Relaxed structures from a DFT study of Si on Hf's site next to interstitial O in HfO2 (P21/c); at a 4-fold site of O

They can include metastable forms, forms that only their symmetry keeps from distorting, and reference structures, such as a clean host or a free molecule. Many lattices were held, and may come from another functional. Learned potentials proposed many of the starting structures, and made any amorphous part.

A supercell with the defect (31 Hf, 65 O and 1 Si atoms), relaxed in r2SCAN:
97
Lattice="1.7293 0 -10.4475 9.3624 0 5.2101 -5.1136 -10.3633 0.0068" pbc="T T T"
O -1.286 -8.668 -9.656
Hf 0.453 -2.381 -9.406
Hf -2.492 -10.124 -8.925
O -0.826 -6.085 -8.577
O 4.304 -0.899 -8.612
O 1.392 -3.927 -8.162
O 1.054 -9.092 -7.952
O 1.53 -1.351 -7.731
O 1.434 -6.596 -7.591
O 3.453 -4.267 -7.102
O -1.734 -9.457 -7.031
Hf -0.025 -5.438 -6.733
Hf 5.139 -5.403 -6.712
Hf 5.082 -0.204 -6.746
Hf 2.204 -2.789 -6.351
Hf 2.193 -7.999 -6.299
Hf 7.301 -2.769 -6.306
O -1.238 -6.852 -5.957
O 3.898 -6.848 -5.999
O 3.894 -1.7 -6.012
O 8.918 -1.565 -5.982
O 0.653 -3.902 -5.455
O 5.762 -9.046 -5.361
O 0.63 -9.101 -5.336
O 5.741 -3.913 -5.334
O 6.257 -6.425 -5.107
O 1.117 -1.255 -5.126
O 6.195 -1.263 -5.111
O 1.086 -6.444 -5.025
O 2.966 -3.514 -4.482
O 8.089 -3.487 -4.458
O -2.164 -8.657 -4.415
O 2.975 -8.672 -4.433
Hf -0.463 -2.365 -4.167
Hf 4.672 -7.551 -4.14
Hf -0.474 -7.538 -4.077
Hf 4.64 -2.372 -4.133
Hf 1.784 -10.168 -3.724
Hf -3.369 -10.128 -3.698
Hf 1.782 -4.969 -3.716
Hf 6.882 -4.938 -3.693
O -1.68 -6.059 -3.365
O 3.464 -6.087 -3.387
O 3.436 -0.912 -3.392
O 8.586 -0.915 -3.407
O 0.225 -3.866 -2.847
O 0.204 -9.056 -2.742
O 5.311 -9.031 -2.735
O 5.298 -3.852 -2.722
O 5.788 -6.507 -2.488
O 0.668 -1.323 -2.515
O 5.78 -1.338 -2.5
O 0.635 -6.507 -2.385
O 2.549 -9.506 -1.873
O 7.672 -4.239 -1.864
O -2.581 -9.458 -1.816
O 2.512 -4.279 -1.829
Hf 4.203 -5.408 -1.521
Hf -0.922 -5.267 -1.525
Hf 4.213 -0.249 -1.516
Hf 9.347 -0.229 -1.547
Hf 1.348 -8.079 -1.148
Hf -3.732 -7.965 -1.074
Hf 6.43 -7.982 -1.077
Hf 1.296 -2.795 -1.139
Hf 6.431 -2.815 -1.098
O 3.02 -6.902 -0.797
O 8.126 -1.681 -0.794
O -1.972 -6.835 -0.711
O 3.005 -1.707 -0.747
O -0.453 -3.566 -0.453
O -0.21 -9.187 -0.123
O 4.874 -9.092 -0.118
O 4.847 -3.931 -0.117
O 5.321 -6.447 0.125
O 5.342 -1.315 0.125
O 0.247 -1.176 0.1
O 0.332 -5.55 0.4
O 0.52 -6.973 0.454
O 2.191 -8.82 0.716
O 1.951 -3.506 0.845
O 7.205 -3.51 0.752
Hf 3.713 -7.539 1.077
Hf 3.763 -2.375 1.106
Hf -1.34 -7.552 1.194
Hf 0.897 -10.17 1.507
Hf 5.978 -4.954 1.496
O 2.474 -5.939 1.819
Si 1.23 -4.712 1.758
O 7.695 -0.948 1.847
O 4.456 -9.008 2.488
O 4.406 -3.848 2.484
O 4.87 -6.507 2.717
O 4.902 -1.342 2.716
O 1.68 -9.414 3.347
O 6.7 -4.272 3.362
Hf 8.469 -0.19 3.686

A supercell with the defect (31 Hf, 65 O and 1 Si atoms), relaxed in HSE06:
97
Lattice="1.7293 0 -10.4475 9.3624 0 5.2101 -5.1136 -10.3633 0.0068" pbc="T T T"
O -1.278 -8.683 -9.673
Hf 0.454 -2.383 -9.414
Hf -2.488 -10.125 -8.924
O -0.841 -6.102 -8.557
O 4.294 -0.914 -8.595
O 1.417 -3.921 -8.175
O 1.063 -9.102 -7.961
O 1.519 -1.35 -7.724
O 1.403 -6.615 -7.575
O 3.471 -4.244 -7.118
O -1.722 -9.44 -7.048
Hf -0.039 -5.448 -6.722
Hf 5.133 -5.401 -6.711
Hf 5.079 -0.205 -6.746
Hf 2.209 -2.79 -6.354
Hf 2.198 -8.005 -6.299
Hf 7.307 -2.769 -6.306
O 3.887 -6.834 -5.984
O 3.881 -1.681 -5.993
O 8.913 -1.556 -5.971
O -1.253 -6.839 -5.933
O 0.663 -3.903 -5.467
O 5.772 -9.042 -5.369
O 0.644 -9.103 -5.343
O 5.753 -3.91 -5.343
O 6.244 -6.424 -5.1
O 1.103 -1.257 -5.119
O 6.186 -1.266 -5.104
O 1.071 -6.445 -5.011
O 2.975 -3.527 -4.498
O 8.102 -3.503 -4.476
O -2.154 -8.674 -4.431
O 2.987 -8.688 -4.449
Hf -0.469 -2.364 -4.167
Hf 4.668 -7.55 -4.14
Hf -0.48 -7.538 -4.069
Hf 4.635 -2.37 -4.134
Hf 1.79 -10.169 -3.722
Hf -3.365 -10.128 -3.698
Hf 1.788 -4.967 -3.718
Hf 6.887 -4.936 -3.695
O 3.453 -6.101 -3.371
O 3.426 -0.927 -3.375
O 8.576 -0.931 -3.393
O -1.692 -6.073 -3.345
O 0.234 -3.867 -2.856
O 0.217 -9.056 -2.747
O 5.322 -9.034 -2.742
O 5.31 -3.854 -2.732
O 5.775 -6.509 -2.48
O 0.659 -1.321 -2.508
O 5.768 -1.337 -2.493
O 0.622 -6.508 -2.374
O 2.558 -9.49 -1.886
O 7.68 -4.228 -1.88
O -2.57 -9.441 -1.832
O 2.521 -4.266 -1.845
Hf 4.198 -5.41 -1.521
Hf -0.927 -5.265 -1.523
Hf 4.209 -0.249 -1.516
Hf 9.34 -0.233 -1.549
Hf 1.35 -8.077 -1.141
Hf -3.729 -7.965 -1.073
Hf 6.432 -7.986 -1.077
Hf 1.301 -2.793 -1.143
Hf 6.435 -2.816 -1.1
O 3.011 -6.89 -0.779
O 8.115 -1.669 -0.779
O -1.983 -6.816 -0.689
O 2.999 -1.692 -0.733
O -0.443 -3.557 -0.464
O -0.194 -9.189 -0.131
O 4.884 -9.092 -0.125
O 4.859 -3.931 -0.126
O 5.31 -6.448 0.133
O 5.334 -1.317 0.132
O 0.236 -1.172 0.107
O 0.345 -5.56 0.408
O 0.5 -6.957 0.452
O 2.195 -8.821 0.711
O 7.214 -3.525 0.735
O 1.965 -3.512 0.826
Hf 3.711 -7.538 1.078
Hf 3.763 -2.372 1.106
Hf -1.35 -7.557 1.202
Hf 0.903 -10.17 1.504
Hf 5.983 -4.953 1.495
Si 1.24 -4.703 1.75
O 2.468 -5.941 1.834
O 7.689 -0.958 1.859
O 4.467 -9.01 2.482
O 4.418 -3.851 2.474
O 4.858 -6.507 2.725
O 4.892 -1.343 2.723
O 1.688 -9.404 3.332
O 6.711 -4.256 3.344
Hf 8.465 -0.19 3.686

A supercell with the defect (31 Hf, 65 O and 1 Si atoms), relaxed in PBEsol:
97
Lattice="1.7293 0 -10.4475 9.3624 0 5.2101 -5.1136 -10.3633 0.0068" pbc="T T T"
O -1.285 -8.665 -9.654
Hf 0.454 -2.375 -9.405
Hf -2.495 -10.119 -8.925
O -0.824 -6.079 -8.577
O 4.304 -0.894 -8.614
O 1.385 -3.919 -8.152
O 1.054 -9.082 -7.948
O 1.531 -1.349 -7.732
O 1.451 -6.581 -7.602
O 3.453 -4.273 -7.088
O -1.736 -9.462 -7.029
Hf -0.022 -5.441 -6.731
Hf 5.146 -5.408 -6.709
Hf 5.084 -0.207 -6.746
Hf 2.193 -8 -6.302
Hf 2.202 -2.79 -6.347
Hf 7.298 -2.774 -6.306
O -1.235 -6.859 -5.961
O 3.903 -6.855 -6.002
O 3.895 -1.702 -6.013
O 8.921 -1.575 -5.99
O 5.763 -9.049 -5.357
O 0.653 -3.904 -5.445
O 0.631 -9.1 -5.334
O 5.74 -3.914 -5.329
O 6.26 -6.424 -5.108
O 1.118 -1.254 -5.127
O 6.196 -1.26 -5.114
O 1.087 -6.443 -5.033
O 2.965 -3.506 -4.477
O 8.085 -3.478 -4.454
O -2.164 -8.653 -4.413
O 2.973 -8.665 -4.431
Hf -0.462 -2.36 -4.165
Hf -0.471 -7.534 -4.078
Hf 4.675 -7.545 -4.14
Hf 4.644 -2.366 -4.132
Hf 1.781 -10.162 -3.725
Hf -3.372 -10.123 -3.697
Hf 1.78 -4.962 -3.718
Hf 6.88 -4.932 -3.692
O -1.679 -6.052 -3.372
O 3.466 -6.08 -3.392
O 3.436 -0.908 -3.393
O 8.589 -0.907 -3.414
O 0.223 -3.863 -2.84
O 0.202 -9.057 -2.742
O 5.31 -9.028 -2.731
O 5.299 -3.85 -2.719
O 5.788 -6.508 -2.491
O 0.667 -1.325 -2.516
O 5.781 -1.339 -2.503
O 0.635 -6.51 -2.394
O 2.549 -9.513 -1.871
O 7.671 -4.245 -1.858
O -2.581 -9.463 -1.814
O 2.511 -4.284 -1.828
Hf 4.205 -5.411 -1.521
Hf -0.922 -5.273 -1.528
Hf 4.214 -0.256 -1.515
Hf 9.35 -0.234 -1.547
Hf 1.346 -8.084 -1.152
Hf -3.734 -7.971 -1.074
Hf 6.428 -7.987 -1.078
Hf 1.292 -2.803 -1.137
Hf 6.428 -2.819 -1.097
O 3.02 -6.906 -0.802
O 8.129 -1.687 -0.799
O -1.973 -6.841 -0.716
O 3.003 -1.711 -0.747
O -0.456 -3.575 -0.444
O -0.21 -9.187 -0.122
O 4.873 -9.094 -0.115
O 4.847 -3.931 -0.114
O 5.32 -6.446 0.121
O 5.341 -1.313 0.123
O 0.247 -1.178 0.097
O 0.324 -5.557 0.388
O 0.526 -6.977 0.451
O 2.191 -8.817 0.716
O 1.951 -3.503 0.847
O 7.202 -3.502 0.758
Hf 3.714 -7.534 1.076
Hf 3.762 -2.372 1.107
Hf -1.337 -7.544 1.191
Hf 0.894 -10.164 1.506
Hf 5.975 -4.95 1.495
O 2.481 -5.945 1.82
Si 1.219 -4.719 1.766
O 7.697 -0.94 1.842
O 4.456 -9.005 2.492
O 4.406 -3.846 2.489
O 4.874 -6.509 2.713
O 4.902 -1.341 2.713
O 1.678 -9.42 3.35
O 6.698 -4.278 3.366
Hf 8.471 -0.195 3.685

A supercell with the defect (31 Hf, 65 O and 1 Si atoms), relaxed in RPBE:
97
Lattice="1.7293 0 -10.4475 9.3624 0 5.2101 -5.1136 -10.3633 0.0068" pbc="T T T"
O -1.299 -8.64 -9.627
Hf 0.451 -2.378 -9.397
Hf -2.497 -10.121 -8.925
O -0.796 -6.053 -8.611
O 4.32 -0.87 -8.639
O 1.351 -3.933 -8.14
O 1.041 -9.068 -7.938
O 1.546 -1.352 -7.737
O 1.504 -6.551 -7.625
O 3.419 -4.312 -7.062
O -1.757 -9.489 -6.999
Hf -0.002 -5.425 -6.748
Hf 5.149 -5.407 -6.711
Hf 5.083 -0.202 -6.745
Hf 2.193 -7.986 -6.304
Hf 2.2 -2.788 -6.344
Hf 7.295 -2.77 -6.302
O -1.207 -6.879 -5.999
O 3.922 -6.874 -6.021
O 3.915 -1.732 -6.042
O 8.92 -1.575 -6
O 5.751 -9.053 -5.352
O 0.638 -3.901 -5.437
O 0.617 -9.098 -5.329
O 5.724 -3.918 -5.32
O 6.279 -6.423 -5.114
O 1.134 -1.25 -5.132
O 6.203 -1.258 -5.117
O 1.107 -6.438 -5.05
O -2.179 -8.626 -4.387
O 2.957 -8.643 -4.409
O 2.946 -3.483 -4.45
O 8.067 -3.455 -4.424
Hf -0.458 -2.364 -4.166
Hf -0.465 -7.536 -4.089
Hf 4.678 -7.548 -4.14
Hf 4.645 -2.372 -4.129
Hf 1.78 -10.165 -3.726
Hf -3.372 -10.124 -3.696
Hf 1.776 -4.968 -3.715
Hf 6.879 -4.937 -3.688
O 3.485 -6.056 -3.416
O -1.662 -6.031 -3.402
O 3.453 -0.886 -3.418
O 8.605 -0.885 -3.431
O 0.211 -3.865 -2.834
O 0.184 -9.057 -2.738
O 5.297 -9.024 -2.725
O 5.285 -3.847 -2.708
O 5.807 -6.507 -2.497
O 0.681 -1.33 -2.521
O 5.796 -1.34 -2.506
O 0.654 -6.509 -2.408
O 2.533 -9.533 -1.853
O -2.599 -9.487 -1.788
O 2.495 -4.304 -1.801
O 7.661 -4.262 -1.835
Hf 4.206 -5.407 -1.521
Hf -0.923 -5.273 -1.535
Hf 4.214 -0.254 -1.514
Hf 9.356 -0.226 -1.545
Hf 1.344 -8.084 -1.16
Hf -3.733 -7.967 -1.074
Hf 6.431 -7.978 -1.077
Hf 1.285 -2.806 -1.128
Hf 6.428 -2.814 -1.092
O 3.037 -6.929 -0.83
O 3.013 -1.736 -0.768
O 8.144 -1.702 -0.818
O -1.95 -6.869 -0.748
O -0.479 -3.576 -0.442
O -0.232 -9.184 -0.114
O 4.863 -9.093 -0.11
O 4.829 -3.933 -0.105
O 5.334 -6.443 0.115
O 5.349 -1.312 0.12
O 0.261 -1.181 0.093
O 0.335 -5.546 0.379
O 0.554 -6.975 0.454
O 2.189 -8.823 0.722
O 7.189 -3.485 0.783
O 1.922 -3.495 0.887
Hf 3.712 -7.539 1.074
Hf 3.753 -2.381 1.108
Hf -1.325 -7.544 1.181
Hf 0.889 -10.169 1.51
Hf 5.971 -4.954 1.497
O 2.49 -5.937 1.804
Si 1.2 -4.741 1.785
O 7.703 -0.933 1.829
O 4.442 -9.003 2.496
O 4.387 -3.844 2.497
O 4.89 -6.511 2.706
O 4.911 -1.342 2.709
O 1.669 -9.426 3.365
O 6.673 -4.309 3.396
Hf 8.473 -0.192 3.685
